Relaxed structures from a DFT study of interstitial O near the interface of amorphous SiO2 on amorphous InGaZnO4

They can include metastable forms and reference structures, such as a clean host or a free molecule. Learned potentials proposed many of the starting structures, and made any amorphous part.

A periodic cell (Ga40In40O301Si70Zn40, charge +1, net moment 1 μB), relaxed in HSE06:
491
Lattice="11 11 0 -11 11 0 0 0 26.3236" pbc="T T T"
Si -1.702 10.08 0.111
Si 9.329 10.093 0.086
O -3.393 9.959 0.173
O 7.643 9.973 0.181
O 9.776 11.56 0.417
O -4.293 12.906 0.411
O 6.734 12.902 0.415
O 1.558 7.488 0.506
O -1.288 11.541 0.505
O 4.672 14.767 0.549
O 1.564 18.498 0.509
Zn -2.14 2.164 0.581
Zn 0.448 5.775 0.567
Zn -2.16 13.173 0.623
O -6.352 14.774 0.562
Zn 0.438 16.818 0.559
O 2.174 2.497 0.716
Ga -4.738 11.164 0.683
Ga 6.294 11.162 0.717
O 2.231 13.527 0.68
O -8.877 10.438 0.796
O 2.208 10.481 0.792
In -5.599 5.795 0.896
In 5.398 5.811 0.905
O -1.458 6.034 0.964
O -1.469 17.061 0.975
O -4.36 7.454 1.107
O 6.643 7.473 1.121
O -1.017 9.018 1.161
O -0.989 20.054 1.157
In -2.393 7.563 1.853
Ga 0.915 8.655 1.902
In -2.379 18.616 1.854
Ga 0.937 19.741 1.886
Zn 3.007 3.869 1.97
Zn 3.008 14.891 1.963
In 1.976 12.036 2.141
O -1.94 3.224 2.182
O 1.059 4.728 2.189
In -9.123 12.001 2.178
O -1.971 14.263 2.21
O 1.065 15.74 2.159
O -4.999 10.792 2.445
O 6.048 10.768 2.476
O 4.334 5.42 2.678
Zn -6.419 9.385 2.701
Zn 4.634 9.375 2.744
O 4.335 16.4 2.67
O 2.733 8.45 2.835
O -8.275 8.465 2.838
Ga -0.308 14.634 2.849
Ga -0.306 3.608 2.87
O -0.027 7.467 3.103
O 0.765 10.207 3.055
O -10.255 10.258 3.117
O 0.39 12.962 3.122
O 0.001 18.506 3.072
O -5.012 13.85 3.204
O 5.99 13.812 3.199
O 0.444 2.005 3.318
O -7.52 10.941 3.324
O 3.511 10.938 3.359
O -7.876 13.539 3.449
O 3.078 13.544 3.439
Zn -3.149 13.524 3.499
Zn 7.861 13.481 3.454
O -2.84 8.534 3.619
O 8.173 8.534 3.657
Zn 3.683 17.991 3.738
Zn 3.672 6.987 3.769
Zn -3.639 10.256 3.751
Zn 7.424 10.292 3.849
Ga -5.455 15.52 3.809
Ga 5.569 15.494 3.786
Zn 0.866 16.935 3.829
O -3.971 5.598 3.906
Zn 0.816 5.891 3.904
In -6.021 12.223 3.962
In 5.037 12.189 4.04
O -3.979 16.596 3.986
Ga 2.247 9.83 4.124
Ga -8.772 9.851 4.161
O -2.495 11.804 4.202
O 8.56 11.836 4.238
O -5.852 8.221 4.262
O 5.139 8.216 4.305
In -0.417 11.482 4.322
O -0.63 4.524 4.507
O -0.6 15.604 4.463
In -0.361 0.614 4.656
Zn -4.166 7.386 4.835
In -1.072 8.149 4.78
In -1.027 19.146 4.761
Zn 6.854 7.394 4.886
O 2.448 17.136 4.938
O 2.416 6.146 4.956
O -4.882 10.857 5.209
Ga -8.446 13.201 5.185
Ga 2.511 13.183 5.17
O 6.186 10.886 5.272
In -2.578 4.946 5.376
O -9.262 11.552 5.4
O 1.598 11.585 5.356
In -2.569 15.917 5.401
O 4.801 15.55 5.461
O -6.241 15.576 5.475
O -3.666 14.103 5.612
O 7.311 14.174 5.598
O -8.344 9.012 5.708
O 2.542 9.051 5.715
O -0.629 9.914 5.66
O -0.439 20.823 5.715
O -2.442 6.959 5.819
O -0.634 13.281 5.759
O -2.378 17.95 5.849
O 4.188 12.815 5.889
O -6.741 12.862 5.901
Zn -6.007 9.261 6
Zn 5.085 9.327 6.002
O 0.169 7.054 6.121
O 0.213 17.992 6.106
In -3.383 12.04 6.242
O -0.887 1.857 6.312
O 1.869 3.561 6.268
Ga 3.146 4.987 6.306
O 1.937 14.598 6.281
Ga 3.221 15.999 6.294
Zn -0.132 3.656 6.352
In 7.933 12.262 6.354
Zn 0.085 15.099 6.391
Ga 1.875 7.547 6.54
Ga 1.908 18.53 6.526
O -1.179 12.584 6.713
Ga -5.351 14.531 6.755
Ga 5.688 14.545 6.774
O -4.803 7.941 6.995
O 6.253 7.954 6.984
In 1.926 10.527 7.238
O -1.545 4.81 7.291
In -9.008 10.488 7.261
O -1.503 15.814 7.282
O 2.966 6.389 7.464
Ga -0.989 6.649 7.531
O -2.953 10.518 7.541
O 8.177 10.534 7.459
O 3.032 17.395 7.454
Ga -1.012 17.68 7.498
Zn -1.052 9.928 7.57
O 4.223 10.149 7.555
O -6.757 10.161 7.58
Ga 4.476 11.971 7.638
O -4.886 12.843 7.621
O 6.109 12.84 7.583
Zn -0.96 20.847 7.589
O -4.394 4.931 7.694
Ga -6.526 11.983 7.678
O -4.38 15.907 7.673
Ga 7.528 8.881 7.918
O -7.01 14.894 7.908
O 4.021 14.891 7.917
Ga -3.513 8.815 7.955
O -1.786 8.164 8.239
O 1.576 8.66 8.193
O -8.285 12.276 8.169
O 2.707 12.268 8.155
O 1.587 19.624 8.171
O -1.781 19.159 8.284
Zn -0.651 1.659 8.354
Zn -5.336 6.62 8.414
Zn 5.734 6.639 8.428
O 8.473 13.241 8.438
Ga 2.373 3.033 8.457
O -10.69 10.985 8.463
O 0.245 11.018 8.481
Ga 2.403 14.03 8.466
Ga -3.029 4.042 8.617
O -2.532 13.247 8.618
O 0.54 3.275 8.733
Ga -3.09 15.015 8.684
O 0.378 17.181 8.748
O 0.358 6.188 8.803
O 0.557 14.28 8.758
Zn -0.692 12.686 8.881
In 2.29 6.99 9.416
Ga -4.21 12.481 9.434
Ga 6.786 12.497 9.388
In 2.29 17.989 9.411
O 4.352 7.64 9.506
O -6.662 7.65 9.526
O 6.831 9.142 9.613
Ga -0.224 15.731 9.647
Ga -0.222 4.698 9.667
O -4.167 9.079 9.67
In 4.727 9.628 9.699
O -5.995 11.723 9.679
O 5.003 11.726 9.653
In -6.254 9.626 9.751
O -2.054 4.91 9.936
O 6.618 14.308 9.929
Zn -6.219 15.084 9.852
Zn 4.827 15.094 9.852
O -2.055 15.921 9.927
Zn 0.892 9.642 9.988
O -4.438 14.311 9.96
Zn 0.9 20.655 10.009
O -7.92 14.019 10.255
O 3.111 14.014 10.259
O -4.725 6.118 10.446
O -4.691 17.155 10.444
O 3.489 5.563 10.58
O 3.48 16.562 10.574
O 2.849 10.126 10.748
O -8.156 10.13 10.757
O 7.638 11.733 10.819
In 8.322 9.72 10.923
O -0.712 10.361 10.883
O 10.285 10.36 10.871
O -3.382 11.695 10.873
In -2.668 9.675 10.964
In -7.873 12.127 11.025
In 3.159 12.119 11.021
O 1.376 8.001 11.103
O 1.373 19 11.099
Ga -3.08 5.84 11.231
Ga -3.062 16.837 11.246
O 0.523 4.973 11.334
Ga -6.231 6.734 11.335
Ga 4.784 6.735 11.328
O 0.522 15.976 11.317
O -1.21 13.442 11.388
O -1.242 2.499 11.45
Zn 2.354 4.291 11.538
Zn 2.358 15.287 11.526
O -2.036 7.279 11.689
O -2.013 18.262 11.701
In -3.251 13.609 11.841
In 7.732 13.641 11.822
Ga -0.423 0.895 11.884
O 1.273 1.589 12.013
Ga -0.391 11.858 11.951
O 1.294 12.579 12.013
O -6.258 8.488 12.075
O 4.747 8.484 12.07
In 0.133 6.903 12.366
O -5.274 13.49 12.374
O 5.716 13.493 12.356
In 0.13 17.906 12.369
Zn -0.45 3.835 12.624
O -3.401 4.623 12.577
Zn -0.439 14.819 12.586
O -3.376 15.594 12.571
In -8.307 8.915 12.746
In 2.701 8.909 12.738
O 7.574 9.49 12.836
O -3.425 9.474 12.879
O 4.582 5.701 13.074
O -7.394 12.138 13.082
O 3.615 12.124 13.083
O 4.569 16.706 13.079
O 2.205 6.851 13.383
O 9.927 11.035 13.446
O 2.196 17.857 13.388
O 2.47 4.168 13.466
Ga 5.756 9.191 13.537
O -1.075 11.008 13.48
O 2.459 15.173 13.458
Zn -2.485 18.905 13.549
Zn -2.494 7.873 13.568
Ga -5.253 9.181 13.553
Si -5.882 12.532 13.56
Si 5.125 12.536 13.552
O -0.762 5.493 13.66
O -0.596 8.355 13.732
O -5.081 11.122 13.683
O 5.935 11.131 13.678
O -0.741 16.471 13.652
O -0.591 19.377 13.723
O -9.631 10.128 13.766
O 1.365 10.104 13.766
Zn 7.91 11.191 13.828
Si 3.135 5.619 13.901
Zn -3.107 11.169 13.866
In -5.03 15.211 13.892
In 5.967 15.223 13.899
Si 3.123 16.622 13.903
In 1.912 2.069 14.018
O -2.754 13.076 14.006
In 1.937 13.082 14.015
O 8.233 13.096 14.023
O -0.138 13.659 14.109
O -0.137 2.686 14.154
Si -0.155 9.837 14.193
Si -0.159 20.868 14.171
O -4.363 7.737 14.419
O 6.666 7.76 14.411
O -6.921 9.211 14.531
O 4.089 9.214 14.521
O -5.872 13.536 14.795
O 5.117 13.546 14.782
Si -1.525 2.546 14.988
Si -1.511 13.53 14.97
Si -1.236 5.449 15.204
Si -1.228 16.436 15.192
O -2.348 6.635 15.417
O -2.334 17.623 15.405
O -4.636 5.285 15.539
O 3.437 5.64 15.486
O -1.885 15.003 15.535
O -4.628 16.296 15.515
O 3.423 16.635 15.489
O -1.897 4.022 15.553
Si -3.996 6.714 15.636
Si -3.98 17.721 15.621
O -0.626 21.016 15.732
O -0.617 9.987 15.755
O -8.891 12.999 15.985
O 2.099 13 15.984
O 0.039 5.701 16.142
Si -6.937 9.685 16.096
Si 4.068 9.687 16.087
O 0.042 16.68 16.139
O -1.263 1.542 16.221
O -1.242 12.526 16.201
O -5.609 10.586 16.29
O 5.389 10.593 16.283
O -3.095 10.789 16.442
O -8.245 10.509 16.525
O 2.757 10.509 16.512
O 7.902 10.783 16.457
Si -1.483 10.999 16.665
Si 9.511 11.008 16.666
Si 3.602 5.12 17.016
O 6.672 7.386 17.046
Si 3.593 16.116 17.02
O -4.335 7.385 17.059
O -6.761 8.451 17.104
O 4.244 8.453 17.095
Si 2.471 11.989 17.149
O -6.608 14.737 17.076
O 4.386 14.735 17.075
Si -4.48 11.187 17.247
Si 6.516 11.189 17.246
Si -8.527 11.992 17.155
O -4.688 12.78 17.409
O 6.307 12.784 17.402
O 2.101 4.971 17.625
Si 0.586 5.526 17.638
O 2.094 15.959 17.633
Si 0.581 16.521 17.639
Si -5.727 7.491 17.882
Si 5.282 7.493 17.872
Si -6.04 13.524 17.947
Si 4.957 13.522 17.945
O 4.47 6.11 17.963
O -7.211 12.414 18.018
O 3.784 12.413 18.015
O 4.459 17.108 17.967
O -1.097 10.775 18.203
O 9.915 10.767 18.198
O -9.729 11.911 18.229
O 1.266 11.902 18.22
O 0.565 7.009 18.292
O 0.569 18.013 18.273
O -0.395 4.554 18.487
O -0.407 15.565 18.5
O -4.497 10.521 18.718
O 6.482 10.53 18.721
Si -0.079 0.71 19.058
Si -0.08 11.712 19.058
O -0.91 2.078 19.284
O -5.249 8.075 19.323
O 5.756 8.075 19.315
O -0.904 13.082 19.285
O -5.647 14.088 19.42
O 5.353 14.083 19.419
O 2.603 8.115 19.605
O 2.609 19.126 19.587
Si 1.16 7.391 19.728
Si 1.168 18.396 19.707
Si -0.65 3.587 19.753
Si -0.655 14.591 19.764
Si -5.114 9.602 19.888
Si 5.882 9.599 19.889
O -6.639 9.972 20.305
O 4.359 9.958 20.321
O 3.122 4.004 20.445
O 3.125 14.992 20.446
O 0.177 8.406 20.51
O -10.734 11.039 20.475
O 0.272 11.039 20.473
O 1.373 17.039 20.544
O 0.184 19.405 20.494
O 1.355 6.037 20.573
O 0.656 3.53 20.689
O -1.883 4.123 20.68
O 0.652 14.54 20.697
Si -6.297 14.845 20.669
Si 4.707 14.843 20.669
O -1.889 15.111 20.697
Si -7.654 8.842 20.843
O 5.26 5.356 20.866
Si 3.341 8.832 20.86
O 5.261 16.357 20.855
Si 1.779 4.582 21.095
Si 1.785 15.589 21.085
O -4.262 9.775 21.239
O 6.745 9.772 21.233
Si 0.622 9.733 21.337
Si 0.626 20.729 21.328
O -6.931 7.676 21.721
O 4.059 7.664 21.741
O -8.799 9.602 21.69
O 2.196 9.597 21.704
Si -5.974 6.418 22.047
O -6.034 14.004 22.022
O 4.979 14.009 22.024
Si 5.017 6.405 22.067
Si -2.169 3.974 22.262
Si -2.178 14.964 22.28
O 6.484 6.948 22.421
O -4.504 6.959 22.397
O -3.461 14.035 22.542
O 7.552 14.042 22.524
O 1.924 4.725 22.691
O -0.151 9.819 22.731
O 1.927 15.753 22.678
O -0.141 20.793 22.726
Si -4.231 10.365 22.761
Si 6.786 10.364 22.754
O -2.091 19.033 22.84
O -2.086 8.049 22.853
O -4.916 11.827 22.86
O 6.106 11.828 22.856
O -0.838 3.427 22.992
O -2.445 5.418 23.005
Si -4.89 13.423 22.991
Si 6.129 13.424 22.985
O -0.852 14.414 23.015
O -2.457 16.407 23.022
O -2.652 10.613 23.072
O 8.367 10.605 23.059
Si -3.135 6.888 23.203
Si -3.141 17.88 23.216
O 4.372 5.57 23.327
O 4.382 16.594 23.314
Si -1.554 9.489 23.407
Si 9.452 9.468 23.396
O -4.882 9.364 23.824
O 6.14 9.36 23.817
Si 2.925 5.067 23.892
Si 2.938 16.079 23.873
O -5.229 13.869 24.517
O 5.806 13.87 24.513
Si -0.427 3.448 24.559
Si -0.426 14.451 24.579
O 2.372 6.352 24.727
O 3 14.707 24.744
O 2.372 17.345 24.725
O 0.737 2.364 24.819
O 2.966 3.705 24.788
O -3.42 6.918 24.81
O 0.756 13.38 24.822
O -3.415 17.924 24.823
O -1.307 9.463 24.994
O -1.304 20.428 24.982
O -8.172 9.087 25.056
O 2.844 9.095 25.061
O -8.026 11.926 25.1
O 3.007 11.936 25.062
O -0.098 4.937 25.151
O -0.111 15.95 25.156
O -1.856 3.184 25.315
Si 2.246 2.373 25.418
Si 2.28 13.384 25.387
O -1.844 14.179 25.355
In -2.291 5.272 25.603
In -4.815 8.445 25.609
In 6.199 8.465 25.615
In -2.298 16.272 25.625
Si 2.762 7.59 25.696
Si 2.757 18.583 25.695
Si 3.199 10.5 25.844
Si -7.851 10.481 25.864
Si -5.056 14.221 26.081
Si 5.973 14.215 26.079
O -6.691 7.29 26.177
O 4.311 7.295 26.181
O -4.105 4.555 26.301
O -6.25 10.314 26.32
O 4.805 10.326 26.287
O -4.129 15.56 26.295

A periodic cell (Ga40In40O301Si70Zn40), relaxed in HSE06:
491
Lattice="11 11 0 -11 11 0 0 0 26.3236" pbc="T T T"
O -6.232 10.341 0.012
O -4.107 15.572 0.016
Si -1.677 10.073 0.064
Si 9.319 10.102 0.079
O -3.368 9.985 0.157
O 7.63 9.986 0.178
O -1.211 11.547 0.323
O 9.76 11.577 0.374
O -4.264 12.917 0.415
O 6.719 12.914 0.414
O 1.565 7.517 0.531
Zn -2.114 13.144 0.492
O 1.578 18.516 0.514
Zn -2.157 2.171 0.593
Zn 0.442 5.828 0.58
O -6.339 14.786 0.565
O 4.649 14.778 0.56
Zn 0.46 16.833 0.565
O 2.191 2.524 0.724
Ga -4.715 11.173 0.71
Ga 6.28 11.173 0.722
O 2.17 13.511 0.706
O -8.863 10.466 0.81
O 2.188 10.47 0.821
In -5.595 5.819 0.918
In 5.411 5.823 0.941
O -1.464 6.075 0.986
O -1.442 17.085 0.977
O -4.34 7.476 1.113
O 6.674 7.473 1.103
O -0.998 9.07 1.167
O -0.984 20.08 1.155
In -2.371 7.625 1.877
Ga 0.94 8.736 1.933
In -2.357 18.632 1.864
Ga 0.959 19.759 1.9
Zn 3.011 3.899 1.988
Zn 3.023 14.879 1.96
O -1.895 14.248 2.06
O -1.951 3.247 2.176
O 1.052 4.755 2.182
In -9.079 12.033 2.195
In 1.942 12.022 2.195
O 1.088 15.758 2.161
O -4.929 10.809 2.472
O 6.042 10.786 2.48
O 4.324 5.429 2.692
O 4.333 16.431 2.674
O -8.246 8.496 2.836
Zn -6.351 9.418 2.752
Zn 4.61 9.403 2.765
Ga -0.283 14.632 2.81
Ga -0.311 3.629 2.854
O 2.711 8.481 2.87
O -0.039 7.51 3.094
O -10.238 10.275 3.126
O 0.762 10.286 3.115
O 0.001 18.526 3.078
O 5.991 13.839 3.183
O -5.006 13.874 3.182
O 0.439 2.022 3.282
O -7.475 10.97 3.338
O 0.459 13.031 3.283
Zn -3.144 13.516 3.267
O 3.52 10.943 3.397
O 3.155 13.521 3.414
O -7.873 13.556 3.449
Zn 7.859 13.523 3.476
O -2.837 8.587 3.649
O 8.182 8.574 3.639
Zn 3.662 7.009 3.777
Zn 7.431 10.325 3.835
Ga -5.436 15.539 3.829
Ga 5.565 15.514 3.789
Zn 3.688 18.019 3.753
O -3.971 5.621 3.898
Zn 0.801 5.925 3.879
Zn -3.561 10.354 3.865
O -3.989 16.668 3.896
Zn 0.837 16.935 3.857
In -5.963 12.239 4.024
In 5.048 12.214 4.05
Ga -8.738 9.879 4.151
Ga 2.228 9.874 4.191
O -2.436 11.938 4.169
O 8.561 11.865 4.228
O -5.842 8.24 4.292
O 5.136 8.236 4.299
O -0.667 15.595 4.401
O -0.645 4.552 4.486
In -0.352 0.641 4.633
In -0.351 11.648 4.624
Zn -4.149 7.407 4.829
Zn 6.855 7.447 4.844
In -1.07 8.178 4.782
In -1.017 19.196 4.766
O 2.39 6.169 4.949
O 2.423 17.195 4.943
Ga 2.553 13.215 5.147
O -4.826 10.931 5.245
Ga -8.441 13.215 5.184
O 6.204 10.902 5.281
In -2.573 16.009 5.334
In -2.602 4.945 5.376
O -9.267 11.574 5.397
O 1.734 11.577 5.424
O 4.774 15.594 5.441
O -6.257 15.622 5.476
O 7.299 14.17 5.572
O -3.756 14.311 5.569
O 2.61 9.035 5.741
O -8.401 9.05 5.709
O -0.459 9.867 5.684
O -0.587 20.901 5.73
O -2.433 6.959 5.828
O -2.394 18.003 5.82
O -6.753 12.891 5.912
O 4.229 12.868 5.938
Zn 5.08 9.344 6.005
Zn -5.849 9.364 5.999
O 1.808 14.632 6.047
O 0.156 7.06 6.135
O 0.217 18.061 6.114
O 1.859 3.58 6.243
O -0.853 12.961 6.23
Zn -0.113 14.756 6.22
O -0.867 1.886 6.279
Zn -0.127 3.683 6.3
Ga 3.118 5 6.293
In 7.945 12.264 6.346
In -3.02 12.493 6.254
Ga 3.126 15.955 6.251
Ga 1.865 7.554 6.532
Ga 1.94 18.539 6.51
Ga 5.599 14.516 6.764
Ga -5.386 14.573 6.776
O -4.82 7.908 7.007
O 6.245 7.982 6.987
O -2.62 10.652 7.117
O -1.518 15.814 7.242
O -1.559 4.792 7.282
In -8.963 10.503 7.263
In 2.047 10.528 7.293
O 3.146 17.429 7.414
O 2.949 6.394 7.46
Ga -1.014 6.621 7.518
Ga -0.978 17.654 7.492
Zn -0.879 9.757 7.587
O -6.748 10.14 7.559
O 4.233 10.171 7.579
O 8.101 10.597 7.621
O -4.848 12.891 7.563
O 6.143 12.86 7.612
Zn -0.993 20.89 7.625
O -4.464 4.886 7.701
Ga -6.44 11.958 7.663
Ga 4.533 11.983 7.73
O -4.422 15.924 7.741
O 3.896 14.939 7.779
Ga 7.531 8.865 7.945
O -7.013 14.932 7.924
Zn -5.784 6.468 8.052
Ga -3.609 8.578 8.187
O 1.556 8.648 8.209
O -3.563 10.505 8.195
O -8.209 12.273 8.199
Zn -0.543 12.72 8.241
O 1.627 19.621 8.19
Zn -0.577 1.691 8.303
O -1.818 8.152 8.255
O -1.763 19.159 8.254
Zn 5.694 6.632 8.399
O -10.656 10.996 8.438
O 0.323 11.009 8.414
O 2.792 12.296 8.363
O -2.45 13.224 8.39
O 8.539 13.223 8.389
Ga 2.431 3.027 8.505
Ga -3.061 4.013 8.609
Ga 2.522 14.092 8.639
Ga -3.055 14.993 8.625
O 0.598 3.28 8.767
O 0.319 6.191 8.811
O 0.672 14.276 8.812
O 0.38 17.168 8.761
Ga -4.069 12.306 9.301
Ga 6.966 12.36 9.347
In 2.275 6.969 9.413
In 2.251 18.006 9.434
O -6.62 7.563 9.514
O 4.354 7.623 9.502
O -5.902 11.634 9.646
Ga -0.216 15.694 9.643
Ga -0.243 4.688 9.668
O 6.866 9.008 9.67
In -6.231 9.555 9.743
O 5.131 11.658 9.677
In 4.788 9.59 9.767
O -2.083 4.921 9.917
O -4.197 8.739 9.929
O -4.33 14.179 9.903
Zn -6.096 15.063 9.855
O -2.057 15.912 9.892
Zn 0.92 9.628 9.993
O 6.81 14.154 9.968
Zn 0.942 20.662 9.993
O -7.814 14.003 10.286
O 3.314 14.089 10.397
O -4.766 17.001 10.463
O 3.434 5.566 10.585
Zn 5.147 14.881 10.603
O -8.112 10.1 10.734
O 3.233 16.718 10.744
O -4.886 5.707 10.752
O 2.869 10.102 10.751
O -0.708 10.306 10.828
O -0.683 21.306 10.849
O -3.323 11.639 10.867
O 7.734 11.617 10.853
In -2.658 9.623 10.996
In 8.387 9.568 10.966
In -7.801 12.092 11.001
In 3.119 12.105 10.96
O 1.377 7.985 11.114
O 1.345 19.038 11.145
Ga -3.086 16.801 11.217
O 0.515 4.951 11.333
Ga -3.111 5.728 11.302
Ga -6.304 6.71 11.338
Ga 4.747 6.69 11.333
O 0.448 15.96 11.345
O -1.195 2.47 11.434
O -1.275 13.482 11.418
Zn 2.357 4.254 11.529
Zn 2.285 15.295 11.586
O -2.08 7.182 11.735
O -2.078 18.268 11.682
Ga -0.395 0.85 11.84
Ga -0.445 11.878 11.801
In -3.309 13.581 11.776
O 1.26 12.578 11.927
In 7.79 13.526 11.852
O 1.307 1.536 11.975
O -6.281 8.444 12.107
O 4.748 8.451 12.06
O 5.677 13.552 12.262
In 0.128 6.874 12.359
O -5.307 13.478 12.36
In 0.148 17.885 12.387
Zn -0.453 3.818 12.628
Zn -0.561 14.836 12.611
O -3.372 15.571 12.563
O -3.291 4.497 12.675
In 2.688 8.887 12.734
In -8.316 8.883 12.766
O -3.416 9.442 12.92
O 7.575 9.443 12.886
O 3.583 12.179 13.037
O 4.568 5.665 13.083
O -7.391 12.095 13.081
O 4.541 16.628 13.143
O 2.201 6.832 13.394
O -1.07 11.03 13.385
O 9.935 11.011 13.413
O 2.173 17.837 13.445
O 2.448 4.141 13.464
Ga 5.752 9.173 13.521
O 5.91 11.152 13.548
Si 5.102 12.562 13.473
O 2.392 15.152 13.517
Zn -2.492 7.837 13.591
Ga -5.251 9.154 13.563
Si -5.886 12.509 13.557
Zn -2.499 18.84 13.585
O -0.728 5.474 13.683
O -0.596 8.371 13.676
O 1.368 10.122 13.748
O -5.078 11.103 13.664
O -0.793 16.495 13.67
O -0.611 19.359 13.713
O -9.632 10.103 13.789
Zn 7.901 11.144 13.807
Zn -3.098 11.18 13.797
Si 3.119 5.587 13.903
In -5.017 15.186 13.892
Si 3.093 16.586 13.947
In 1.907 2.021 13.987
In 1.864 13.048 13.969
O 8.232 13.031 14.039
O -2.792 13.075 14.029
In 6.021 15.249 13.951
O -0.139 2.651 14.146
Si -0.17 9.864 14.123
O -0.17 13.673 14.123
Si -0.169 20.848 14.159
O 6.628 7.729 14.435
O -4.37 7.709 14.453
O 4.09 9.221 14.5
O -6.915 9.194 14.551
O 5.189 13.535 14.727
O -5.869 13.514 14.791
Si -1.52 2.51 14.985
Si -1.543 13.526 14.979
Si -1.231 5.417 15.212
Si -1.245 16.432 15.217
O -2.336 6.614 15.428
O -2.352 17.621 15.44
O -1.904 3.989 15.539
O 3.413 5.614 15.492
O -4.636 16.265 15.527
O 3.399 16.64 15.533
O -4.622 5.279 15.617
O -1.905 15.001 15.556
Si -4.004 17.696 15.642
Si -3.982 6.711 15.679
O -0.657 10.005 15.682
O -0.649 20.996 15.718
O 2.117 12.969 15.938
O -8.88 12.964 15.958
Si -6.932 9.669 16.111
Si 4.075 9.687 16.066
O 0.042 16.67 16.145
O -1.255 1.523 16.231
O 0.033 5.657 16.164
O 5.394 10.605 16.24
O -1.263 12.524 16.21
O -5.619 10.59 16.299
O -8.247 10.479 16.549
O 2.758 10.488 16.507
O -3.106 10.77 16.479
O 7.897 10.773 16.467
Si -1.495 10.988 16.646
Si 9.507 10.988 16.665
Si 3.587 5.103 17.021
Si 3.591 16.112 17.049
O 6.664 7.348 17.076
O -4.31 7.386 17.103
O -6.741 8.44 17.126
O 4.264 8.457 17.078
Si -8.527 11.976 17.145
Si 2.473 11.977 17.12
O -6.604 14.732 17.085
O 4.379 14.725 17.074
Si 6.506 11.188 17.235
Si -4.489 11.18 17.263
O -4.692 12.775 17.427
O 6.305 12.782 17.402
O 2.093 4.934 17.644
Si 0.577 16.507 17.646
Si 0.58 5.494 17.657
O 2.095 15.956 17.672
Si -5.714 7.48 17.91
Si 5.266 7.484 17.88
Si 4.95 13.513 17.945
O 4.434 6.114 17.967
O -7.221 12.409 18.018
O 3.784 12.397 17.994
Si -6.046 13.515 17.957
O 4.473 17.095 17.994
O -1.064 10.736 18.17
O 9.92 10.745 18.196
O -9.737 11.915 18.214
O 1.273 11.907 18.199
O 0.561 6.985 18.293
O 0.542 17.994 18.291
O -0.405 4.534 18.513
O -0.411 15.533 18.483
O -4.529 10.516 18.736
O 6.448 10.521 18.706
Si -0.07 11.688 19.032
Si -0.076 0.694 19.052
O -0.912 2.056 19.297
O 5.729 8.074 19.325
O -0.906 13.051 19.27
O -5.252 8.065 19.358
O -5.664 14.075 19.434
O 5.332 14.068 19.423
O 2.59 8.113 19.6
O 2.582 19.107 19.599
Si 1.154 7.375 19.727
Si -0.656 14.56 19.746
Si 1.141 18.379 19.725
Si -0.659 3.563 19.776
Si -5.133 9.598 19.91
Si 5.856 9.603 19.887
O -6.663 9.951 20.325
O 4.333 9.963 20.319
O 0.281 11.016 20.448
O 3.11 3.974 20.482
O 0.165 8.383 20.509
O -10.715 11.022 20.464
O 3.118 15.001 20.465
O 0.159 19.392 20.509
O 1.362 6.022 20.569
O 1.34 17.026 20.569
O 0.642 3.521 20.718
O -1.901 4.086 20.694
O 0.653 14.516 20.679
Si -6.305 14.835 20.686
Si 4.699 14.832 20.677
O -1.897 15.086 20.663
O 5.24 5.353 20.863
Si -7.675 8.817 20.856
Si 3.325 8.829 20.858
O 5.269 16.34 20.865
Si 1.77 4.572 21.118
Si 1.766 15.575 21.1
O 6.718 9.788 21.23
Si 0.608 9.716 21.328
O -4.28 9.793 21.257
Si 0.612 20.717 21.335
O -6.959 7.644 21.728
O 4.046 7.664 21.735
O -8.818 9.572 21.711
O 2.178 9.582 21.709
O -6.017 14.008 22.041
O 4.969 13.991 22.027
Si -5.991 6.396 22.058
Si 5.006 6.408 22.062
Si -2.173 14.97 22.25
Si -2.185 3.954 22.279
O -4.533 6.956 22.417
O 6.472 6.956 22.405
O -3.44 14.025 22.532
O 7.542 14.013 22.545
O 1.908 4.746 22.711
O -0.176 9.81 22.714
O 1.904 15.732 22.695
O -0.165 20.811 22.725
O -2.108 8.027 22.809
Si -4.242 10.368 22.784
Si 6.762 10.361 22.76
O -2.108 19.044 22.822
O -4.909 11.836 22.901
O 6.074 11.819 22.884
O -0.849 3.429 23.014
O -2.476 5.403 22.993
Si -4.869 13.434 23.009
Si 6.11 13.416 23.004
O -0.823 14.456 22.97
O -2.461 16.421 22.957
O -2.661 10.592 23.099
O 8.344 10.61 23.058
Si -3.152 6.872 23.2
Si -3.147 17.879 23.192
O 4.364 5.581 23.326
O 4.363 16.562 23.316
Si -1.57 9.45 23.394
Si 9.43 9.473 23.392
O 6.127 9.345 23.817
O -4.907 9.362 23.832
Si 2.922 5.081 23.905
Si 2.916 16.074 23.89
O -5.191 13.906 24.528
O 5.777 13.88 24.522
Si -0.426 14.488 24.54
Si -0.434 3.473 24.582
O 2.374 17.365 24.723
O 0.737 2.396 24.84
O 2.978 3.714 24.786
O 2.377 6.361 24.751
O -3.415 6.922 24.808
O 0.73 13.396 24.811
O 2.967 14.714 24.781
O -3.414 17.909 24.8
O -1.319 9.359 24.978
O -1.331 20.417 24.978
O -8.156 9.108 25.07
O 2.84 9.102 25.075
O -8.023 11.943 25.107
O 2.971 11.939 25.087
O -0.113 4.968 25.164
O -0.107 15.97 25.153
O -1.863 3.211 25.337
O -1.871 14.221 25.266
Si 2.252 2.392 25.43
Si 2.24 13.384 25.414
In -2.302 5.291 25.644
In -4.801 8.459 25.622
In 6.204 8.463 25.621
In -2.293 16.293 25.646
Si 2.765 7.601 25.722
Si 2.77 18.599 25.699
Si -7.835 10.503 25.881
Si 3.179 10.504 25.869
Si -5.034 14.239 26.1
Si 5.95 14.226 26.09
O -6.678 7.297 26.17
O 4.316 7.306 26.203
O -4.129 4.57 26.305
O 4.787 10.342 26.298
